Relaxed structures: PbZr on amorphous Al2O3

The learned potential PET-MAD made the oxide and the electrode by melting and quenching. DFT then relaxed the atoms toward forces of 0.1 eV/Å.

A periodic stack of oxide and electrode (Al58O87Pb23Zr22), relaxed in r2SCAN:
190
Lattice="10.5 0 0 0 10.5 0 0 0 28.1476" pbc="T T T"
Al 0.614 0.561 0.083
O 6.341 3.612 0.185
O 9.089 4.746 0.338
Al 2.933 6.098 0.335
O 3.661 4.387 0.358
O 4.224 1.474 0.462
Al 5.984 1.914 0.486
O 6.388 6.097 0.452
Al 3.042 2.769 0.791
Al 3.761 10.219 0.756
O 1.971 10.032 0.856
Al 7.433 4.793 1.045
O 1.244 6.136 0.993
Al 1.297 8.183 1.05
Al 5.843 7.75 1.175
O 10.003 8.454 1.267
Al 10.267 5.41 1.505
O 4.172 6.888 1.521
O 10.432 1.235 1.69
O 5.133 9.578 1.708
O 6.38 1.563 2.152
O 9.093 6.378 2.395
O 2.55 2.588 2.499
O 8.238 9.905 2.465
O 0.373 4.201 2.613
O 6.83 7.754 2.618
Al 0.758 2.482 2.651
O 7.53 4.294 2.71
O 2.086 7.983 2.661
Al 6.486 10.324 2.698
Al 8.692 8.158 2.764
Al 9.456 0.578 3.196
Al 3.443 6.8 3.162
Al 6.824 2.841 3.503
O 2.84 5.186 3.599
Al 8.234 5.658 3.83
O 8.109 1.599 3.941
O 5.063 3.139 4.021
O 0.171 1.674 4.081
Al 3.246 3.381 4.058
Al 1.212 8.492 4.07
O 10.317 9.572 4.113
Al 0.976 5.085 4.208
O 6.125 9.704 4.295
Al 6.316 7.791 4.408
O 4.415 7.537 4.495
O 8.431 7.577 4.481
O 6.58 5.967 4.611
O 9.664 5.042 4.721
O 1.073 6.86 4.788
O 1.622 3.596 5.032
O 2.376 9.371 5.034
O 7.242 3.449 5.31
O 3.547 1.902 5.492
Al 0.578 2.29 5.675
Al 8.106 1.859 5.758
Al 5.196 2.637 5.827
Al 2.879 0.353 5.941
Al 3.568 8.297 5.888
Al 6.57 4.947 6.043
Al 6.088 10.037 6.036
Al 10.242 9.976 5.981
O 8.766 0.281 6.193
O 6.333 1.29 6.238
Al 8.373 7.566 6.278
O 6.756 8.354 6.285
O 1.126 0.689 6.351
O 9.573 2.905 6.399
Al 9.499 4.705 6.467
O 4.325 9.826 6.474
Al 0.954 6.987 6.635
O 10.072 8.27 6.631
O 5.189 4.157 6.722
O 8.049 5.786 6.774
O 2.579 7.453 7.003
O 0.314 5.514 7.199
Pb 4.003 5.702 8.988
Pb 8.156 9.987 9.458
Pb 10.091 2.042 9.619
Pb 2.755 1.719 9.819
Pb 9.224 4.911 10.35
Pb 6.327 7.231 10.479
Pb 5.753 0.983 10.835
Pb 3.269 8.255 10.928
Zr 0.688 10.039 10.961
Pb 2.273 4.528 11.105
Pb 6.227 4.115 11.311
Zr 0.606 6.869 12.026
Zr 8.461 1.533 12.228
Pb 8.787 9.02 12.334
Zr 3.171 0.355 12.589
Zr 0.856 2.353 12.57
Zr 4.468 5.929 12.986
Zr 5.603 8.917 13.051
Pb 9.2 4.276 13.429
Zr 3.843 2.961 13.548
Zr 7.578 6.679 13.465
Zr 2.64 8.043 14.015
Zr 0.429 10.391 14.064
Pb 6.207 1.17 14.161
Zr 1.437 5.115 14.255
Zr 6.441 4.169 14.767
Pb 10.325 7.577 15.182
Zr 9.26 1.978 15.426
Zr 7.803 9.448 15.373
Zr 3.886 10.091 15.462
Zr 5.529 7.295 15.653
Zr 1.959 2.02 15.784
Zr 3.653 4.788 15.894
Zr 8.35 5.817 16.526
Zr 5.112 2.07 16.751
Pb 0.377 4.217 17.058
Zr 0.144 10.01 17.109
Pb 2.518 7.681 17.26
Pb 6.036 4.72 17.958
Pb 5.49 9.392 18.028
Pb 8.066 0.972 18.096
Pb 8.236 8.202 18.324
Pb 2.748 0.478 18.399
Pb 3.102 3.643 18.896
Pb 5.541 1.486 20.01
O 0.544 2.61 20.834
O 3.552 8.714 21.032
O 6.539 7.058 21.299
O 1.603 5.227 21.515
Al 10.417 1.224 21.613
O 0.672 10.049 21.567
O 6.117 3.627 21.72
Al 4.919 7.885 21.672
Al 6.038 5.343 21.912
O 9.584 7.474 21.924
Al 2.209 9.279 21.925
O 4.405 6.068 21.968
Al 0.516 6.447 22.126
O 8.98 0.391 22.168
Al 0.688 3.63 22.276
Al 3.116 4.957 22.537
Al 7.862 7.248 22.463
Al 9.684 9.312 22.583
O 1.653 7.702 22.672
O 6.764 1.056 22.938
O 2.323 3.381 22.973
O 5.37 9.084 22.952
O 10.073 2.372 23.139
Al 5.861 2.577 23.2
O 10.458 5.19 23.31
O 7.191 5.802 23.325
O 8.05 8.737 23.334
Al 8.43 1.667 23.507
O 2.598 10.168 23.474
O 4.614 3.904 23.75
Al 6.909 9.998 23.809
O 4.478 1.359 24.008
Al 4.316 9.991 24.088
Al 3.25 2.578 24.236
O 7.369 3.101 24.172
O 3.012 5.8 24.204
O 0.051 9.514 24.167
Al 2.266 7.356 24.258
Al 1.352 0.121 24.71
Al 7.291 4.738 24.749
O 8.25 0.505 24.934
O 1.759 1.778 25.041
Al 10.436 5.555 25.006
O 3.403 8.433 25.043
Al 4.2 4.912 25.193
O 0.783 7.109 25.209
O 5.813 9.795 25.252
O 8.779 5.176 25.62
Al 0.01 8.673 25.75
O 3.254 3.558 25.855
O 5.875 4.906 25.883
O 0.591 4.404 26.243
Al 1.651 2.985 26.315
O 1.061 10.025 26.393
Al 8.404 1.03 26.591
Al 3.578 8.018 26.704
O 9.269 8.025 26.687
O 9.239 2.48 26.769
Al 9.429 4.123 26.889
O 4.061 6.258 26.904
Al 6.075 9.789 26.965
O 6.745 0.893 27.394
O 4.415 9.366 27.45
Al 5.319 5.012 27.634
O 9.382 0.042 27.723
O 2.291 7.731 27.798
O 1.618 2.213 27.927
O 6.995 8.723 28.088
Al 8.827 8.892 28.086

A periodic stack of oxide and electrode (Al58O87Pb23Zr22), relaxed in r2SCAN:
190
Lattice="10.5 0 0 0 10.5 0 0 0 27.7935" pbc="T T T"
O 4.41 5.658 0.023
O 5.048 2.814 0.051
O 0.167 7.735 0.091
Al 6.355 8.979 0.092
O 7.274 4.503 0.229
O 6.225 0.166 0.359
Al 5.599 4.47 0.518
O 8.037 8.57 0.637
O 0.865 2.054 0.732
O 4.928 8.16 0.711
Al 1.082 3.801 0.9
Al 2.9 5.725 0.959
Al 5.97 1.661 1.109
O 0.864 9.966 1.187
Al 8.297 3.908 1.474
O 7.663 2.165 1.623
O 10.077 4.295 1.683
O 2.677 4.101 1.76
O 2.188 7.11 1.789
Al 0.737 8.236 1.854
Al 1.041 0.938 2.173
O 5.325 4.496 2.318
Al 8.122 8.102 2.373
O 4.893 1.894 2.53
O 9.688 7.291 2.504
Al 4.974 8.018 2.464
O 6.604 7.239 2.619
Al 8.315 0.937 2.734
Al 3.938 3.407 2.824
O 8.06 4.954 2.877
O 10.034 1.1 3.03
O 4.588 9.562 2.984
O 2.431 1.26 3.103
Al 9.904 5.544 3.078
O 7.939 9.728 3.129
Al 6.455 5.568 3.256
Al 3.991 0.566 3.366
O 4.158 6.797 3.445
Al 2.387 7.046 3.612
O 1.152 5.715 3.72
O 1.27 8.523 3.662
O 7.988 1.607 4.317
O 3.467 3.489 4.571
O 9.612 5.281 4.846
Al 9.765 1.402 4.859
O 6.022 5.535 4.927
O 4.577 0.805 5.046
O 0.387 2.718 4.973
O 8.011 7.825 5.045
Al 8.045 9.527 4.969
Al 0.653 9.009 5.304
O 9.709 10.137 5.294
O 2.697 6.704 5.425
Al 4.539 6.688 5.385
Al 1.074 6.022 5.527
Al 1.902 3.257 5.595
Al 4.385 2.415 5.709
O 5.102 8.283 5.683
Al 8.877 6.599 5.828
Al 7.326 1.755 5.96
O 0.034 7.404 6.02
O 6.922 10.481 6.006
O 6.014 2.974 6.135
Al 9.702 3.944 6.067
Al 5.197 9.911 6.055
O 1.844 9.96 6.069
O 8.909 2.39 6.423
O 0.97 4.537 6.49
O 2.873 2.177 6.625
Al 6.405 4.805 6.557
O 8.199 5.188 6.751
O 4.82 5.675 6.954
Al 2.613 0.455 7.207
O 4.321 10.426 7.533
Zr 4.53 5.953 8.904
Pb 7.498 0.601 9.423
Pb 6.532 3.851 9.41
Pb 1.374 0.614 9.527
Pb 6.887 7.742 9.487
Zr 4.61 9.942 9.543
Pb 2.883 3.687 9.677
Pb 2.331 7.812 9.679
Zr 9.855 0.655 11.637
Pb 4.728 7.462 11.838
Zr 7.363 2.453 11.877
Zr 2.081 5.678 11.935
Pb 9.967 3.897 11.961
Zr 4.899 4.189 12.01
Zr 7.579 5.913 11.962
Pb 9.99 7.976 11.966
Zr 7.193 9.346 12.046
Zr 1.977 2.21 12.076
Zr 2.322 9.492 12.127
Pb 4.689 0.968 12.204
Pb 8.074 0.73 14.199
Zr 0.219 5.955 14.346
Pb 2.828 3.966 14.413
Zr 7.92 4.333 14.508
Zr 5.349 5.954 14.473
Zr 5.352 9.595 14.499
Zr 0.172 9.716 14.485
Zr 0.081 2.361 14.638
Zr 8.072 7.645 14.563
Pb 2.772 7.785 14.579
Zr 5.489 2.408 14.748
Zr 2.849 0.679 14.909
Pb 5.941 7.758 16.773
Pb 10.394 7.905 16.815
Zr 8.149 10.062 16.88
Pb 0.236 4.238 17.098
Zr 8.167 5.856 17.226
Pb 0.498 0.77 17.335
Pb 5.333 0.9 17.293
Pb 5.53 4.311 17.312
Pb 2.77 6.011 17.29
Pb 8.174 2.619 17.38
Pb 2.991 9.25 17.532
Zr 5.712 9.133 19.241
Pb 8.606 8.217 19.253
O 4.343 8.165 20.731
O 2.612 5.441 20.836
O 9.418 3.344 20.869
O 5.797 10.463 20.941
Al 2.927 7.094 21.142
O 1.453 8.057 21.17
O 6.476 3.071 21.412
O 1.416 2.639 21.508
Al 8.04 4.045 21.468
O 3.027 0.016 21.623
O 8.028 5.877 21.571
O 0.152 0.336 21.713
Al 9.237 7.259 21.684
Al 6.655 1.275 21.778
Al 10.202 2.167 21.85
Al 4.533 9.567 21.809
Al 1.447 9.661 21.768
O 3.783 3 21.894
Al 2.308 4.132 21.859
O 8.348 1.171 22.091
Al 2.703 1.639 22.194
Al 5.196 3.829 22.401
O 5.304 5.598 22.511
O 8.563 8.647 22.494
Al 9.183 10.224 22.6
Al 7 5.794 22.989
O 3.054 7.081 22.976
O 10.298 6.705 23.07
O 7.715 4.187 23.328
O 5.851 1.064 23.356
O 4.928 8.967 23.4
Al 1.412 7.481 23.512
O 1.333 9.242 23.507
O 10.305 2.841 23.607
O 2.281 4.244 23.71
Al 4.71 7.091 23.68
O 2.141 1.323 23.833
O 6.623 7.091 24.014
O 5.151 3.645 24.221
O 9.67 0.079 24.262
Al 8.913 3.499 24.476
Al 0.942 0.128 24.638
Al 6.102 2.23 24.678
Al 1.442 2.797 24.652
Al 5.341 10.179 24.739
Al 9.883 6.426 24.822
Al 3.667 4.507 24.876
O 7.842 2.17 25.194
O 4.264 6.18 25.199
O 1.063 6.834 25.189
Al 7.333 8.1 25.218
O 7.127 9.879 25.191
O 9.429 4.879 25.35
Al 8.536 0.509 25.526
O 5.035 1.246 25.65
O 8.998 7.78 25.673
O 0.652 1.676 25.814
O 2.945 3.239 25.91
O 4.4 9.165 25.88
O 1.331 9.743 26.134
O 6.347 7.701 26.583
Al 3.869 1.961 26.766
Al 4.59 7.244 26.819
Al 2.95 9.469 26.787
Al 1.322 6.864 26.911
O 9.42 10.456 26.966
O 2.836 7.689 27.11
Al 0.832 0.64 27.302
Al 9.367 8.688 27.251
O 2.914 0.648 27.421
O 1.536 5.247 27.651

A periodic stack of oxide and electrode (Al58O87Pb23Zr22), relaxed in r2SCAN:
190
Lattice="10.5 0 0 0 10.5 0 0 0 28.528" pbc="T T T"
Al 3.512 1.255 0.183
O 4.394 2.823 0.193
O 5.495 7.552 0.322
Al 9.094 5.229 0.363
Al 1.912 5.4 0.426
O 4.841 10.456 0.41
Al 4.22 8.817 0.547
O 8.518 3.52 0.558
Al 6.062 3.196 0.683
Al 9.469 9.526 0.754
Al 6.553 10.468 0.806
O 6.945 1.669 0.861
O 0.248 4.981 0.895
O 9.658 0.745 0.966
O 8.066 6.388 0.99
O 2.096 7.022 1.08
O 0.872 9.318 1.296
Al 6.479 6.509 1.54
Al 1.011 0.759 1.554
Al 8.684 2.056 1.638
O 5.665 4.799 1.569
O 2.45 4.473 1.95
O 2.864 1.262 2.012
O 3.725 8.876 2.238
O 9.083 8.812 2.293
O 0.211 2.43 2.376
Al 0.739 4.122 2.435
O 6.45 9.727 2.434
Al 4.122 4.672 2.552
Al 2.739 7.47 2.667
O 4.057 6.347 3.107
O 7.955 2.013 3.204
O 6.728 7.249 3.19
Al 0.173 8.94 3.154
O 0.662 0.127 3.345
Al 7.722 8.837 3.43
Al 4.888 9.639 3.386
Al 3.522 1.93 3.517
O 4.926 0.849 3.848
O 4.442 3.452 3.75
O 1.405 7.758 3.772
O 0.004 4.569 3.889
Al 0.479 1.711 4.034
Al 6.711 1.326 4.196
Al 5.326 6.93 4.277
O 2.053 2.427 4.463
O 9.354 8.68 4.622
O 4.83 8.511 4.678
O 7.49 10.282 4.731
O 5.705 5.486 5.189
O 10.004 1.245 5.43
O 2.252 5.542 5.41
O 6.45 2.463 5.519
Al 10.111 4.804 5.538
Al 1.482 7.092 5.524
Al 9.055 10.259 5.545
Al 5.165 3.772 5.668
Al 2.253 3.823 5.752
O 8.435 4.495 5.942
O 10.34 6.494 6.002
Al 9.182 7.769 6.223
Al 7.067 5.602 6.351
O 3.721 3.359 6.459
O 0.585 3.557 6.463
O 7.596 7.205 6.455
O 1.591 8.498 6.527
Al 7.581 3.109 6.737
Al 10.346 2.026 7.045
O 9.531 9.353 7.009
O 6.337 4.262 7.278
O 8.704 2.144 7.565
Al 0.761 9.458 7.714
O 0.847 0.8 7.83
Pb 3.606 7.009 8.78
Zr 1.155 0.816 9.95
Pb 5.703 4.659 9.96
Pb 4.113 9.8 10.17
Pb 3.515 2.718 10.296
Pb 9.521 6.32 10.252
Pb 9.022 9.549 10.292
Pb 8.901 2.143 10.59
Zr 1.352 8.384 10.618
Zr 6.128 7.502 10.758
Zr 0.797 3.861 11.03
Zr 6.511 0.4 11.587
Pb 3.259 6.201 11.806
Zr 7.943 4.639 12.113
Zr 8.175 7.798 12.737
Zr 3.209 0.742 12.75
Zr 0.093 0.301 12.997
Pb 5.677 2.838 13.11
Zr 0.392 6.125 13.16
Zr 5.058 8.784 13.38
Zr 2.489 3.758 13.461
Zr 5.633 5.898 13.603
Pb 2.009 8.688 13.713
Pb 9.987 3.123 13.833
Pb 7.868 10.366 14.175
Pb 8.447 5.929 14.998
Zr 5.228 0.797 15.337
Zr 3.179 6.39 15.324
Zr 10.148 8.293 15.44
Pb 1.809 1.365 15.525
Zr 7.429 3.18 15.685
Zr 4.127 3.446 15.744
Zr 6.603 8.328 16.005
Zr 0.725 4.706 16.067
Zr 9.459 0.898 16.386
Pb 3.718 9.105 16.735
Pb 5.752 5.592 17.021
Pb 1.125 7.1 17.928
Pb 6.764 1.116 18.146
Pb 8.588 8.954 18.142
Pb 9.631 3.171 18.199
Zr 8.501 5.993 18.209
Pb 3.705 1.57 18.261
Pb 1.063 10.166 18.399
Pb 3.003 4.775 18.459
O 8.688 5.796 20.253
Al 9.562 4.242 20.867
O 0.171 8.175 21.19
O 0.01 2.742 21.34
Al 9.574 6.886 21.334
O 8.611 0.369 21.632
O 0.12 5.424 21.765
O 2.039 1.019 22.04
O 8.203 3.541 21.994
O 2.802 4.08 21.972
Al 9.128 1.91 22.128
Al 1.627 2.677 22.12
O 5.991 5.634 22.072
O 8.203 7.754 22.28
Al 4.372 4.849 22.43
Al 0.966 8.422 22.675
Al 8.643 9.508 22.674
Al 6.986 4.389 22.938
Al 1.642 5.362 22.872
O 3.428 6.248 22.942
O 2.6 9.014 22.865
Al 6.757 6.989 23.003
Al 2.93 0.293 23.305
O 5.446 3.579 23.38
O 10.254 9.415 23.533
O 5.539 8.077 23.638
O 1.101 3.538 23.655
O 1.022 6.901 23.663
Al 3.719 7.857 23.705
O 9.295 1.853 23.901
O 7.509 9.923 24
O 3.295 1.936 24.073
O 7.497 5.713 24.123
O 4.126 10.061 24.429
Al 4.938 2.344 24.66
Al 5.865 9.71 24.674
Al 10.155 3.132 24.939
Al 2.424 3.338 25.006
Al 8.11 0.993 25.058
O 6.262 1.233 25.052
O 9.953 4.958 25.068
O 2.211 5.169 25.186
Al 10.359 9.275 25.269
Al 0.681 6.272 25.355
O 3.212 7.78 25.406
O 9.8 7.536 25.534
Al 8.565 6.099 25.608
O 4.097 3.397 25.809
O 1.38 9.982 25.83
O 1.101 2.474 25.913
O 8.988 10.138 26.019
O 8.68 2.496 26.088
Al 3.504 9.483 26.186
O 5.381 9.023 26.337
Al 3.076 6.242 26.391
O 7.479 7.378 26.47
O 4.883 5.991 26.593
Al 1.68 1.008 26.721
O 3.43 0.723 26.845
Al 5.807 7.419 27.011
Al 8.511 8.711 27.031
O 1.379 6.715 27.083
O 8.703 5.147 27.161
Al 8.047 3.518 27.308
Al 4.591 4.18 27.29
O 6.342 3.785 27.537
O 3.064 4.955 27.776
O 10.05 8.508 27.934
O 2.964 8.769 27.854
Al 1.312 8.153 28.357
O 1.64 1.209 28.455
O 7.771 9.537 28.452
